Relaxed structures from a DFT study of the aqueous cleavage of the Ge-Si bond of GeH2(SiH3)-SiH3 (a cluster model of SiGe) by HF with HCl; 3 further explicit waters, its parts already together

They can include metastable forms and fragments. Learned potentials proposed many of the starting structures.

The reactants' complex (1 Cl, 1 F, 1 Ge, 16 H, 3 O and 2 Si atoms, singlet), relaxed in B3LYP-D4 in a continuum of water:
24
pbc="F F F"
Si -0.687 0.058 2.656
Ge 1.197 0.677 1.318
Si 2.7 -1.162 1.054
F -2.583 -0.538 -0.395
Cl 1.14 -0.962 -2.748
O -0.523 1.577 -3.016
O -0.865 -2.096 -0.813
O -1.89 1.813 -0.984
H -1.17 -1.296 2.282
H -1.804 1.026 2.502
H -0.286 0.027 4.088
H 1.936 1.846 2.01
H 0.739 1.183 -0.063
H 1.964 -2.362 0.578
H 3.317 -1.49 2.367
H 3.788 -0.85 0.091
H -1.773 -1.256 -0.576
H -2.18 0.875 -0.719
H 0.087 2.325 -3.127
H 0.055 0.763 -2.941
H -0.396 -2.322 0.007
H -0.174 -1.71 -1.435
H -1.263 1.725 -1.875
H -1.329 2.15 -0.262

The products' complex (1 Cl, 1 F, 1 Ge, 16 H, 3 O and 2 Si atoms, singlet), relaxed in B3LYP-D4 in a continuum of water:
24
pbc="F F F"
Si -1.216 0.413 1.82
Ge -0.959 2.457 0.589
Si 2.971 1.003 0.959
F 0.357 2.08 -0.65
Cl -2.948 -0.408 -1.427
O -1.545 -3.055 -0.462
O 0.849 -2.149 -1.284
O -0.114 -0.017 -2.15
H -0.52 -0.667 1.088
H -0.585 0.598 3.151
H -2.655 0.111 1.992
H -0.318 3.639 1.335
H -2.116 2.907 -0.314
H 4.128 0.541 1.766
H 3.39 2.149 0.117
H 2.502 -0.111 0.102
H 0.18 0.766 -1.611
H -2.084 -2.28 -0.753
H -1.883 -3.803 -0.979
H 0.36 -0.892 -1.773
H 1.415 -1.994 -0.51
H 0.02 -2.581 -0.934
H 1.884 1.422 1.877
H -1.112 -0.13 -1.951

An intermediate (1 Cl, 1 F, 1 Ge, 16 H, 3 O and 2 Si atoms, singlet), relaxed in B3LYP-D4 in a continuum of water:
24
pbc="F F F"
Si 1.18 0.126 -2.789
Ge -0.842 -0.076 -1.516
Si -0.228 -2.921 -0.299
F -2.255 -1.533 1.691
Cl 1.967 -0.402 0.54
O -0.475 -0.089 2.482
O 1.345 2.674 0.452
O -0.915 2.545 2.001
H 1.952 1.279 -2.286
H 0.727 0.376 -4.181
H 1.92 -1.15 -2.718
H -2.092 -0.649 -2.203
H -1.174 0.876 -0.369
H -1.481 -3.621 -0.643
H 0.842 -3.135 -1.287
H 0.178 -3.046 1.107
H -1.519 -0.913 2.018
H -0.621 -1.423 -0.444
H 0.323 -0.227 1.915
H -0.694 0.875 2.366
H 1.591 1.718 0.429
H 1.177 2.906 -0.475
H -0.114 2.688 1.436
H -0.791 3.121 2.77
